Relaxed structures: Fddd TiSi2(111) on P42/mnm ZnSb2O6(100)

4 cells of TiSi2(111) on 2 of ZnSb2O6(100), with [1-10] along [010]; the film is strained by −1.6% and −1.9% in the plane and +0.9% along its normal. The learned potential PET-MAD placed the film on the substrate, for up to three pairs of terminations. DFT then relaxed up to 6 Å on each side of the interface, with the rest of the substrate held and the rest of the film rigid, and the same atoms of each slab alone.

The strained slab of Fddd TiSi2(111) alone (64 Si and 32 Ti atoms), relaxed in r2SCAN+rVV10:
96
Lattice="4.6675 0 0 0 18.598 0 0 0 28" pbc="T T F"
Si 3.163 0.274 6.954
Si 1.996 4.923 6.954
Si 0.828 9.573 6.954
Si 4.329 14.222 6.954
Si 0.747 3.007 7.604
Si 4.248 7.657 7.604
Si 3.081 12.306 7.604
Si 1.914 16.956 7.604
Ti 0.767 0.576 7.957
Ti 4.267 5.225 7.957
Ti 3.1 9.875 7.957
Ti 1.933 14.524 7.957
Ti 3.12 2.493 8.714
Ti 1.953 7.143 8.714
Ti 0.786 11.792 8.714
Ti 4.287 16.442 8.714
Si 3.089 0.018 9.318
Si 1.923 4.667 9.318
Si 0.756 9.317 9.318
Si 4.256 13.966 9.318
Si 0.771 1.914 10.087
Si 4.272 6.564 10.087
Si 3.105 11.213 10.087
Si 1.938 15.863 10.087
Si 4.292 4.084 10.39
Si 3.125 8.734 10.39
Si 1.958 13.383 10.39
Si 0.791 18.033 10.39
Si 3.154 1.374 11.345
Si 1.987 6.024 11.345
Si 0.82 10.673 11.345
Si 4.321 15.323 11.345
Ti 1.919 3.524 11.676
Ti 0.752 8.174 11.676
Ti 4.253 12.823 11.676
Ti 3.086 17.473 11.676
Ti 0.805 0.76 12.581
Ti 4.306 5.41 12.581
Ti 3.139 10.059 12.581
Ti 1.972 14.709 12.581
Si 4.261 2.924 12.927
Si 3.094 7.574 12.927
Si 1.928 12.223 12.927
Si 0.761 16.873 12.927
Si 3.124 0.168 13.852
Si 1.957 4.817 13.852
Si 0.79 9.467 13.852
Si 4.291 14.116 13.852
Si 1.979 2.356 14.149
Si 0.812 7.005 14.149
Si 4.313 11.655 14.149
Si 3.146 16.304 14.149
Si 4.341 4.246 15.067
Si 3.174 8.895 15.067
Si 2.007 13.545 15.067
Si 0.84 18.194 15.067
Ti 4.298 1.765 15.419
Ti 3.131 6.415 15.419
Ti 1.964 11.065 15.419
Ti 0.797 15.714 15.419
Ti 2.001 3.653 16.305
Ti 0.834 8.302 16.305
Ti 4.335 12.952 16.305
Ti 3.168 17.601 16.305
Si 1.924 1.139 16.64
Si 0.757 5.789 16.64
Si 4.258 10.438 16.64
Si 3.091 15.088 16.64
Si 4.312 3.087 17.602
Si 3.145 7.736 17.602
Si 1.978 12.386 17.602
Si 0.812 17.035 17.602
Si 4.332 0.619 17.892
Si 3.165 5.268 17.892
Si 1.998 9.918 17.892
Si 0.831 14.567 17.892
Si 2.045 2.515 18.632
Si 0.878 7.164 18.632
Si 4.378 11.814 18.632
Si 3.211 16.463 18.632
Ti 1.979 0.04 19.239
Ti 0.812 4.689 19.239
Ti 4.313 9.339 19.239
Ti 3.146 13.988 19.239
Ti 4.337 1.951 20.024
Ti 3.17 6.6 20.024
Ti 2.003 11.25 20.024
Ti 0.836 15.899 20.024
Si 3.219 4.181 20.402
Si 2.052 8.831 20.402
Si 0.885 13.48 20.402
Si 4.386 18.13 20.402
Si 1.95 2.262 20.982
Si 0.784 6.912 20.982
Si 4.284 11.561 20.982
Si 3.117 16.21 20.982
